Relaxed structures from a DFT study of CH3 adsorbed on Ru(0001) precovered with 5.9 I per nm²

They can include metastable forms and reference structures, such as a clean host or a free molecule. Learned potentials proposed many of the starting structures, and made any amorphous part.

A slab (CH3I6Ru64), relaxed in rev-vdW-DF2 with the first 32 atoms held:
74
Lattice="10.8425 0 0 -5.4212 9.3898 0 0 0 22.5" pbc="T T F"
Ru 0 1.565 6
Ru 2.711 1.565 6
Ru 5.421 1.565 6
Ru 8.132 1.565 6
Ru -1.355 3.912 6
Ru 1.355 3.912 6
Ru 4.066 3.912 6
Ru 6.777 3.912 6
Ru -2.711 6.26 6
Ru 0 6.26 6
Ru 2.711 6.26 6
Ru 5.421 6.26 6
Ru -4.066 8.607 6
Ru -1.355 8.607 6
Ru 1.355 8.607 6
Ru 4.066 8.607 6
Ru 1.355 0.783 8.138
Ru 4.066 0.783 8.138
Ru 6.777 0.783 8.138
Ru 9.487 0.783 8.138
Ru 0 3.13 8.138
Ru 2.711 3.13 8.138
Ru 5.421 3.13 8.138
Ru 8.132 3.13 8.138
Ru -1.355 5.477 8.138
Ru 1.355 5.477 8.138
Ru 4.066 5.477 8.138
Ru 6.777 5.477 8.138
Ru -2.711 7.825 8.138
Ru 0 7.825 8.138
Ru 2.711 7.825 8.138
Ru 5.421 7.825 8.138
Ru -0.007 1.559 10.276
Ru 2.728 1.558 10.272
Ru 5.415 1.554 10.271
Ru 8.139 1.563 10.27
Ru -1.352 3.91 10.257
Ru 1.358 3.912 10.272
Ru 4.06 3.906 10.266
Ru 6.784 3.918 10.273
Ru 5.424 6.247 10.262
Ru -2.706 6.257 10.271
Ru 0.01 6.251 10.276
Ru 2.706 6.263 10.26
Ru -4.054 8.6 10.265
Ru -1.355 8.617 10.271
Ru 1.36 8.615 10.267
Ru 4.079 8.613 10.264
Ru 1.366 0.75 12.311
Ru 6.785 0.803 12.33
Ru 0.002 3.138 12.313
Ru 2.688 3.124 12.334
Ru 5.396 3.138 12.313
Ru 8.142 3.129 12.31
Ru -1.361 5.471 12.314
Ru 4.058 5.474 12.299
Ru -2.696 7.805 12.335
Ru 0.025 7.844 12.315
Ru 2.718 7.832 12.3
Ru 5.43 7.814 12.298
Ru 4.07 0.781 12.38
Ru 9.481 0.777 12.364
Ru 1.367 5.474 12.352
Ru 6.776 5.483 12.351
C 4.075 0.785 14.533
I 5.099 4.674 14.616
I 1.513 7.346 14.621
I -5.217 9.101 14.619
I 7.809 1.869 14.65
I 1.261 3.449 14.664
I -2.242 6.41 14.667
H 4.924 0.194 14.898
H 3.139 0.346 14.902
H 4.164 1.816 14.899

A slab (CH3I6Ru64), relaxed in rev-vdW-DF2 with the first 32 atoms held:
74
Lattice="10.8425 0 0 -5.4212 9.3898 0 0 0 22.5" pbc="T T F"
Ru 0 1.565 6
Ru 2.711 1.565 6
Ru 5.421 1.565 6
Ru 8.132 1.565 6
Ru -1.355 3.912 6
Ru 1.355 3.912 6
Ru 4.066 3.912 6
Ru 6.777 3.912 6
Ru -2.711 6.26 6
Ru 0 6.26 6
Ru 2.711 6.26 6
Ru 5.421 6.26 6
Ru -4.066 8.607 6
Ru -1.355 8.607 6
Ru 1.355 8.607 6
Ru 4.066 8.607 6
Ru 1.355 0.783 8.138
Ru 4.066 0.783 8.138
Ru 6.777 0.783 8.138
Ru 9.487 0.783 8.138
Ru 0 3.13 8.138
Ru 2.711 3.13 8.138
Ru 5.421 3.13 8.138
Ru 8.132 3.13 8.138
Ru -1.355 5.477 8.138
Ru 1.355 5.477 8.138
Ru 4.066 5.477 8.138
Ru 6.777 5.477 8.138
Ru -2.711 7.825 8.138
Ru 0 7.825 8.138
Ru 2.711 7.825 8.138
Ru 5.421 7.825 8.138
Ru -4.064 8.601 10.25
Ru 0.007 1.565 10.26
Ru 2.728 1.557 10.275
Ru 5.417 1.573 10.275
Ru 8.132 1.563 10.261
Ru -1.351 3.91 10.26
Ru 1.358 3.919 10.276
Ru 4.069 3.915 10.283
Ru 6.779 3.911 10.275
Ru 2.705 6.247 10.276
Ru -2.711 6.254 10.269
Ru 0.019 6.251 10.265
Ru 5.428 6.255 10.268
Ru -1.352 8.611 10.27
Ru 1.354 8.603 10.268
Ru 4.075 8.612 10.261
Ru 1.35 0.773 12.302
Ru 6.782 0.783 12.31
Ru 9.485 0.78 12.313
Ru 0.001 3.119 12.327
Ru 2.702 3.13 12.335
Ru 5.416 3.123 12.348
Ru 8.148 3.135 12.314
Ru -1.343 5.453 12.31
Ru 4.072 5.494 12.334
Ru -2.707 7.829 12.307
Ru -0.013 7.814 12.322
Ru 2.709 7.837 12.307
Ru 5.429 7.836 12.304
Ru 4.084 0.76 12.357
Ru 1.373 5.502 12.382
Ru 6.766 5.484 12.351
C 1.51 5.665 14.524
I 8.146 0.075 14.571
I 1.218 2.16 14.578
I 5.33 6.473 14.591
I -1.407 8.383 14.603
I -2.185 4.373 14.655
H 2.398 5.121 14.878
H 0.603 5.204 14.939
H 1.568 6.707 14.86
I 5.075 2.739 14.963

A slab (CH3I6Ru64), relaxed in rev-vdW-DF2 with the first 32 atoms held:
74
Lattice="10.8425 0 0 -5.4212 9.3898 0 0 0 22.5" pbc="T T F"
Ru 0 1.565 6
Ru 2.711 1.565 6
Ru 5.421 1.565 6
Ru 8.132 1.565 6
Ru -1.355 3.912 6
Ru 1.355 3.912 6
Ru 4.066 3.912 6
Ru 6.777 3.912 6
Ru -2.711 6.26 6
Ru 0 6.26 6
Ru 2.711 6.26 6
Ru 5.421 6.26 6
Ru -4.066 8.607 6
Ru -1.355 8.607 6
Ru 1.355 8.607 6
Ru 4.066 8.607 6
Ru 1.355 0.783 8.138
Ru 4.066 0.783 8.138
Ru 6.777 0.783 8.138
Ru 9.487 0.783 8.138
Ru 0 3.13 8.138
Ru 2.711 3.13 8.138
Ru 5.421 3.13 8.138
Ru 8.132 3.13 8.138
Ru -1.355 5.477 8.138
Ru 1.355 5.477 8.138
Ru 4.066 5.477 8.138
Ru 6.777 5.477 8.138
Ru -2.711 7.825 8.138
Ru 0 7.825 8.138
Ru 2.711 7.825 8.138
Ru 5.421 7.825 8.138
Ru 0.006 1.566 10.27
Ru 2.711 1.567 10.261
Ru 5.42 1.559 10.266
Ru 8.15 1.564 10.28
Ru -1.344 3.903 10.287
Ru 1.352 3.908 10.28
Ru 4.072 3.915 10.252
Ru 6.782 3.913 10.27
Ru -0.004 6.25 10.264
Ru -2.71 6.265 10.269
Ru 2.719 6.264 10.263
Ru 5.431 6.26 10.272
Ru -4.062 8.609 10.268
Ru -1.349 8.603 10.26
Ru 1.368 8.603 10.267
Ru 4.069 8.617 10.272
Ru 1.375 0.804 12.325
Ru 4.065 0.766 12.318
Ru 6.772 0.765 12.314
Ru 2.724 3.124 12.305
Ru 5.409 3.129 12.3
Ru 8.097 3.126 12.331
Ru -1.339 5.458 12.332
Ru 1.379 5.501 12.317
Ru 4.061 5.479 12.309
Ru 6.779 5.458 12.344
Ru -2.715 7.827 12.317
Ru -0.003 7.819 12.305
Ru 2.729 7.815 12.33
Ru 5.441 7.839 12.319
Ru 9.486 0.789 12.367
Ru -0.021 3.206 12.415
C -0.64 4.432 14.228
H -1.366 5.311 14.335
I 6.588 3.71 14.615
I 2.809 6.223 14.594
I -0.085 9.26 14.572
I 1.93 2.146 14.656
I -4.011 7.578 14.663
H -1.14 3.612 14.764
H 0.26 4.751 14.763
I 9.199 0.711 15.021
